Relaxed structures from a DFT study of these cases:
- the reaction Hf(hfac)* + F* + Hhfac(g) → Hf(hfac)2* + HF(g) at a top Hf atom (originally bonded to already come out onto the surface, 6.3 Å from its site, and has 6 F) on fluorinated monoclinic HfO2(-111), with 18.3 F per nm²
- the reaction Hf(hfac)2* + 2 F* → Hf vacancy + HfF2(hfac)2(g) at a top Hf atom (originally bonded to already come out onto the surface, 6.3 Å from its site, and has 6 F) on fluorinated monoclinic HfO2(-111), with 18.3 F per nm²
- the reaction Hf* + 4 F* → Hf vacancy + HfF4(g) at a top Hf atom (originally bonded to already come out onto the surface, 6.3 Å from its site, and has 6 F) on fluorinated monoclinic HfO2(-111), with 18.3 F per nm²
- the reaction Hf* + 4 F* + 2 Hhfac(g) → Hf vacancy + HfF2(hfac)2(g) + 2 HF(g) at a top Hf atom (originally bonded to already come out onto the surface, 6.3 Å from its site, and has 6 F) on fluorinated monoclinic HfO2(-111), with 18.3 F per nm²
- a top Hf atom (originally bonded to already come out onto the surface, 6.3 Å from its site, and has 6 F) carrying 1 hfac (the surface has 1 F fewer) on fluorinated monoclinic HfO2(-111), with 18.3 F per nm²
- a top Hf atom (originally bonded to already come out onto the surface, 6.3 Å from its site, and has 6 F) carrying 2 hfac (the surface has 2 F fewer) on fluorinated monoclinic HfO2(-111), with 18.3 F per nm²

They can include metastable forms and reference structures, such as a clean host or a free molecule. Learned potentials proposed many of the starting structures, and made any amorphous part.

A slab (C10F58H2Hf36O52), relaxed in r2SCAN+rVV10 with the first 48 atoms held:
158
Lattice="11.8704 0 0 -4.9449 11.0328 0 0 0 30" pbc="T T F"
F 9.338 1.95 6.002
F 3.736 5.632 6
F -1.868 9.308 6
F 6.496 1.331 6.55
F 0.893 5.012 6.549
F 7.156 8.689 6.55
F 2.478 2.904 6.79
F 8.741 6.584 6.793
F 3.136 10.257 6.793
F -0.059 2.375 6.91
F 6.208 6.051 6.912
F 0.603 9.726 6.913
F 7.902 3.656 7.112
F 2.297 7.333 7.113
F -3.308 11.009 7.113
F 10.588 0.273 7.436
F 4.982 3.952 7.436
F -0.624 7.63 7.437
O 4.238 0.622 7.831
Hf 9.644 2.478 7.787
O -1.368 4.301 7.831
Hf 4.039 6.155 7.787
O 4.898 7.978 7.832
Hf -1.566 9.832 7.787
Hf 6.326 0.195 8.047
Hf 0.721 3.875 8.045
Hf 6.986 7.552 8.046
Hf 3.796 2.488 8.232
Hf -1.809 6.166 8.234
Hf 4.457 9.844 8.233
F 8.348 0.873 8.5
F 2.743 4.551 8.499
F -2.862 8.229 8.502
Hf 0.484 0.349 8.714
Hf 6.749 4.027 8.713
Hf 1.143 7.705 8.713
F 1.806 2.053 8.871
O 5.873 2.157 8.941
F 8.072 5.729 8.873
O 0.267 5.835 8.941
F 2.467 9.407 8.875
O 6.533 9.512 8.942
O -0.677 2.062 9.205
O 5.588 5.74 9.205
O -0.017 9.419 9.206
O 8.494 3.226 9.455
O 2.889 6.904 9.455
O -2.716 10.583 9.456
O 3.79 2.913 10.185
O -1.793 6.566 10.183
O 4.486 10.3 10.156
O 6.59 0.199 10.469
O 1.009 3.872 10.529
O 7.27 7.555 10.486
O 0.207 0.256 10.804
O 6.48 3.949 10.811
O 0.879 7.611 10.823
Hf 5.468 1.999 11.106
Hf -0.094 5.657 11.141
Hf 6.161 9.313 11.071
O 4.854 7.779 11.208
O 4.201 0.418 11.256
Hf -0.262 2.308 11.262
O -1.378 4.085 11.307
Hf 5.969 5.994 11.286
Hf 0.358 9.675 11.294
Hf 8.544 3.504 11.521
O 4.025 5.359 11.548
Hf 2.925 7.134 11.498
O -1.58 9.045 11.542
Hf -2.678 10.862 11.499
O 9.664 1.69 11.618
Hf 8.347 0.131 11.677
Hf -2.825 7.452 11.743
Hf 2.773 3.764 11.824
O 8.009 5.539 12.015
O 2.422 9.234 11.984
O 1.743 1.834 12.052
O 7.231 1.913 12.267
O -3.963 9.266 12.304
O 1.651 5.592 12.37
O 5.064 10.155 12.609
O 4.469 2.828 12.69
O -1.143 6.548 12.673
F -0.198 2.615 13.343
O 5.964 6.354 13.334
O 0.43 9.975 13.363
O 8.716 3.667 13.614
O 3.292 7.433 13.578
O -2.292 10.938 13.604
O 8.043 0.045 13.869
O -3.253 7.33 13.879
O 2.376 3.616 13.957
O 0.16 0.07 14.134
Hf 7.647 5.38 14.11
Hf 2.165 9.165 14.06
Hf 1.437 1.662 14.276
F 0.844 7.46 14.277
Hf 7.689 2.112 14.442
F 6.205 8.724 14.438
Hf -3.529 9.37 14.427
O 6.43 3.759 14.498
F -0.022 5.12 14.521
Hf 5.188 10.723 14.51
F 5.654 1.294 14.644
Hf 1.986 5.583 14.712
Hf -1.26 6.831 14.731
Hf 4.494 3.323 14.774
F 9.755 1.61 14.868
O 4.062 5.254 14.89
Hf 4.843 7.073 14.961
O -1.555 8.833 14.962
Hf -0.695 10.652 15.08
F 3.326 1.622 15.236
F 3.937 9.211 15.275
F 9.23 5.507 15.484
F 6.584 6.132 15.733
F 1.181 9.759 15.721
F 0.688 2.188 15.937
F 2.851 7.111 15.941
F -2.972 10.75 15.907
F 7.659 1.939 16.334
F 7.81 8.536 16.307
F 1.799 4.741 16.388
F -0.387 6.824 16.443
F 5.86 10.389 16.463
F 4.743 3.172 16.664
F 5.319 7.896 16.818
F -0.598 10.957 16.96
Hf 6.677 9.131 17.928
F 6.888 4.592 18.349
F -0.568 2.619 18.461
F 2.247 9.194 18.458
F -0.606 8.683 18.603
O 11.775 0.032 18.697
O -3.27 9.171 18.727
C 0.885 0.809 18.925
F 1.507 3.094 18.88
O 6.783 7.269 18.896
C -2.449 10.092 19.033
C 2.206 0.414 19.073
O 4.933 9.17 19.069
C 0.496 2.275 19.166
C 5.841 6.494 19.243
H 2.982 1.136 19.27
C 6.284 5.037 19.447
C 4.155 8.205 19.357
C 4.516 6.868 19.451
C -1.086 9.552 19.483
C 2.706 8.647 19.586
F 5.25 4.241 19.726
H 3.779 6.127 19.718
F -0.196 10.52 19.688
F 1.916 7.626 19.921
F 0.199 2.42 20.476
F 7.151 4.978 20.467
F 2.652 9.562 20.558
F -1.27 8.905 20.652

A slab (C10F58H2Hf36O52), relaxed in r2SCAN+rVV10 with the first 48 atoms held:
158
Lattice="11.8704 0 0 -4.9449 11.0328 0 0 0 30" pbc="T T F"
F 9.338 1.95 6.002
F 3.736 5.632 6
F -1.868 9.308 6
F 6.496 1.331 6.55
F 0.893 5.012 6.549
F 7.156 8.689 6.55
F 2.478 2.904 6.79
F 8.741 6.584 6.793
F 3.136 10.257 6.793
F -0.059 2.375 6.91
F 6.208 6.051 6.912
F 0.603 9.726 6.913
F 7.902 3.656 7.112
F 2.297 7.333 7.113
F -3.308 11.009 7.113
F 10.588 0.273 7.436
F 4.982 3.952 7.436
F -0.624 7.63 7.437
O 4.238 0.622 7.831
Hf 9.644 2.478 7.787
O -1.368 4.301 7.831
Hf 4.039 6.155 7.787
O 4.898 7.978 7.832
Hf -1.566 9.832 7.787
Hf 6.326 0.195 8.047
Hf 0.721 3.875 8.045
Hf 6.986 7.552 8.046
Hf 3.796 2.488 8.232
Hf -1.809 6.166 8.234
Hf 4.457 9.844 8.233
F 8.348 0.873 8.5
F 2.743 4.551 8.499
F -2.862 8.229 8.502
Hf 0.484 0.349 8.714
Hf 6.749 4.027 8.713
Hf 1.143 7.705 8.713
F 1.806 2.053 8.871
O 5.873 2.157 8.941
F 8.072 5.729 8.873
O 0.267 5.835 8.941
F 2.467 9.407 8.875
O 6.533 9.512 8.942
O -0.677 2.062 9.205
O 5.588 5.74 9.205
O -0.017 9.419 9.206
O 8.494 3.226 9.455
O 2.889 6.904 9.455
O -2.716 10.583 9.456
O 3.785 2.911 10.191
O -1.785 6.577 10.17
O 4.482 10.303 10.159
O 6.58 0.207 10.471
O 1.006 3.854 10.518
O 7.277 7.558 10.471
O 0.216 0.259 10.8
O 6.481 3.943 10.815
O 0.872 7.617 10.816
Hf 5.458 2.006 11.116
Hf -0.069 5.646 11.113
Hf 6.146 9.315 11.07
O 4.872 7.77 11.175
O 4.196 0.418 11.295
Hf -0.272 2.303 11.251
O -1.376 4.086 11.303
Hf 5.972 5.989 11.291
Hf 0.376 9.671 11.293
Hf 8.544 3.5 11.519
Hf 2.929 7.141 11.512
Hf -2.676 10.849 11.493
O 9.653 1.69 11.6
O 4.04 5.357 11.55
O -1.577 9.048 11.566
Hf 8.339 0.124 11.693
Hf -2.848 7.454 11.698
Hf 2.767 3.795 11.836
O 8.029 5.539 12.004
O 2.416 9.24 11.973
O 1.753 1.822 12.065
O 7.221 1.909 12.281
O 1.666 5.598 12.306
O -3.969 9.264 12.301
O -1.171 6.542 12.63
O 5.078 10.168 12.617
O 4.452 2.843 12.711
F -0.242 2.562 13.323
O 5.982 6.296 13.339
O 0.476 9.994 13.36
O 3.448 7.559 13.511
O 8.708 3.658 13.622
O -2.306 10.898 13.688
O -3.229 7.343 13.845
O 8.052 0.032 13.882
O 2.32 3.629 13.977
F 0.83 7.47 13.989
O 0.183 0.048 14.122
Hf 7.66 5.379 14.113
Hf 2.223 9.114 14.089
Hf 1.431 1.673 14.222
F -0.074 5.001 14.311
Hf -3.541 9.334 14.419
Hf 7.683 2.108 14.452
O 6.415 3.77 14.529
F 6.211 8.706 14.468
Hf 5.202 10.713 14.533
F 5.658 1.307 14.649
Hf -1.204 6.852 14.595
Hf 4.461 3.368 14.78
F 9.75 1.599 14.891
O 3.926 5.283 14.958
Hf 1.798 5.506 14.957
Hf 4.828 7.053 14.99
O -1.544 8.823 15.031
Hf -0.616 10.648 15.002
F 3.306 1.608 15.213
F 9.341 5.558 15.44
F 3.966 9.248 15.358
F 6.669 6.169 15.721
F 1.172 9.696 15.726
F 2.586 7.258 15.755
F 0.646 2.221 15.87
F 0.112 6.549 16.11
F -3.203 10.746 16.137
F 7.649 1.945 16.345
F 7.837 8.541 16.314
F 6.008 10.444 16.448
F 1.832 4.541 16.563
F 4.685 3.152 16.663
F 4.957 7.5 16.872
F -0.633 10.967 16.887
F -0.913 3.422 17.724
Hf -4.311 9.989 17.808
F 9.197 5.75 18.349
O 0.056 0.883 18.384
C 0.727 1.941 18.597
C 2.101 1.994 18.8
C -0.143 3.197 18.783
O -3.632 8.289 18.822
F 3.259 8.939 18.754
O -2.649 10.672 18.822
O 5.864 9.393 18.861
C 2.784 0.801 18.992
H 2.597 2.939 18.957
F 0.589 4.282 19.029
F 4.937 1.788 19.116
C 7.637 7.252 19.246
C 5.467 8.254 19.253
C 8.573 6.064 19.491
F 3.519 6.921 19.502
C 6.278 7.146 19.475
C 4.175 0.84 19.646
C 3.967 8.176 19.571
F -0.15 10.706 19.575
F -0.945 2.988 19.844
H 5.849 6.215 19.808
F 7.913 4.989 19.922
F -2.372 6.388 20.399
F 3.781 8.616 20.831
F 3.993 1.135 20.956

A slab (C10F58H2Hf36O52), relaxed in r2SCAN+rVV10 with the first 48 atoms held:
158
Lattice="11.8704 0 0 -4.9449 11.0328 0 0 0 30" pbc="T T F"
F 9.338 1.95 6.002
F 3.736 5.632 6
F -1.868 9.308 6
F 6.496 1.331 6.55
F 0.893 5.012 6.549
F 7.156 8.689 6.55
F 2.478 2.904 6.79
F 8.741 6.584 6.793
F 3.136 10.257 6.793
F -0.059 2.375 6.91
F 6.208 6.051 6.912
F 0.603 9.726 6.913
F 7.902 3.656 7.112
F 2.297 7.333 7.113
F -3.308 11.009 7.113
F 10.588 0.273 7.436
F 4.982 3.952 7.436
F -0.624 7.63 7.437
O 4.238 0.622 7.831
Hf 9.644 2.478 7.787
O -1.368 4.301 7.831
Hf 4.039 6.155 7.787
O 4.898 7.978 7.832
Hf -1.566 9.832 7.787
Hf 6.326 0.195 8.047
Hf 0.721 3.875 8.045
Hf 6.986 7.552 8.046
Hf 3.796 2.488 8.232
Hf -1.809 6.166 8.234
Hf 4.457 9.844 8.233
F 8.348 0.873 8.5
F 2.743 4.551 8.499
F -2.862 8.229 8.502
Hf 0.484 0.349 8.714
Hf 6.749 4.027 8.713
Hf 1.143 7.705 8.713
F 1.806 2.053 8.871
O 5.873 2.157 8.941
F 8.072 5.729 8.873
O 0.267 5.835 8.941
F 2.467 9.407 8.875
O 6.533 9.512 8.942
O -0.677 2.062 9.205
O 5.588 5.74 9.205
O -0.017 9.419 9.206
O 8.494 3.226 9.455
O 2.889 6.904 9.455
O -2.716 10.583 9.456
O 3.782 2.904 10.194
O -1.787 6.568 10.173
O 4.478 10.302 10.154
O 6.578 0.206 10.467
O 1.009 3.858 10.536
O 7.271 7.556 10.464
O 0.215 0.26 10.799
O 6.479 3.942 10.815
O 0.873 7.607 10.823
Hf 5.458 2.002 11.114
Hf -0.073 5.649 11.123
Hf 6.148 9.318 11.065
O 4.87 7.775 11.19
O 4.197 0.416 11.294
Hf -0.279 2.302 11.255
O -1.372 4.084 11.321
Hf 5.966 5.989 11.291
Hf 0.373 9.672 11.306
Hf 8.539 3.504 11.519
O 4.024 5.358 11.529
Hf 2.93 7.145 11.516
Hf -2.673 10.831 11.487
O 9.651 1.699 11.589
O -1.578 9.036 11.553
Hf 8.337 0.124 11.686
Hf -2.858 7.452 11.701
Hf 2.775 3.789 11.84
O 8.02 5.549 11.999
O 2.412 9.243 11.969
O 1.76 1.804 12.064
O 7.222 1.905 12.279
O -3.977 9.257 12.3
O 1.669 5.591 12.353
O -1.188 6.539 12.63
O 5.094 10.21 12.591
O 4.469 2.865 12.714
O 5.949 6.245 13.341
F -0.201 2.522 13.36
O 0.461 9.993 13.376
O 3.44 7.563 13.514
O 8.668 3.671 13.606
O -2.312 10.892 13.643
O 8.038 0.011 13.878
O -3.255 7.334 13.862
O 2.302 3.587 13.972
F 0.821 7.456 13.959
Hf 7.637 5.385 14.111
Hf 2.209 9.111 14.094
O 0.2 0.023 14.198
Hf 1.485 1.619 14.186
F -0.102 4.976 14.285
Hf 7.668 2.102 14.45
F 6.147 8.69 14.396
Hf -3.545 9.318 14.445
Hf 5.17 10.715 14.518
F 5.675 1.297 14.646
O 6.427 3.771 14.635
Hf -1.217 6.821 14.601
F 9.749 1.636 14.708
Hf 4.469 3.375 14.793
O 3.91 5.28 14.933
Hf 1.793 5.524 14.857
Hf 4.814 7.063 15.024
O -1.549 8.78 15.025
Hf -0.627 10.618 15.069
F 3.354 1.608 15.152
F 9.324 5.531 15.44
F 3.968 9.258 15.386
F 6.7 6.267 15.713
F 2.584 7.243 15.741
F 1.142 9.594 15.734
F -2.777 10.733 16.043
F 0.829 1.747 16.111
F 0.139 6.536 16.071
F 7.751 1.842 16.331
F 7.508 9.089 16.317
F 1.719 4.483 16.432
F 5.825 10.968 16.462
F 4.56 3.166 16.692
F 4.545 0.038 16.893
F 4.917 7.457 16.905
F -1.454 3.972 17.612
Hf -4.259 10.991 17.578
F -1.929 7.112 17.781
O 2.308 0.944 18.478
O -0.239 1.595 18.477
O -3.193 9.473 18.567
C 0.205 2.759 18.738
C -0.884 3.829 18.815
O 6.141 10.064 18.769
C 2.494 2.113 18.92
C -3.577 8.312 18.918
F 3.646 9.075 18.888
C 1.521 3.104 18.976
C -2.44 7.299 19.016
F 4.829 1.65 19.064
C 5.989 8.866 19.138
F -0.38 5.011 19.185
C 6.999 7.912 19.187
H 1.781 4.11 19.259
F 4.184 3.673 19.508
F 9.003 6.119 19.469
H 6.781 6.898 19.479
C 3.86 2.379 19.573
F 10.043 3.474 19.69
C 4.582 8.542 19.661
F 4.379 7.228 19.758
F -1.464 7.738 19.805
F 3.73 2.056 20.883
F 4.465 9.073 20.894
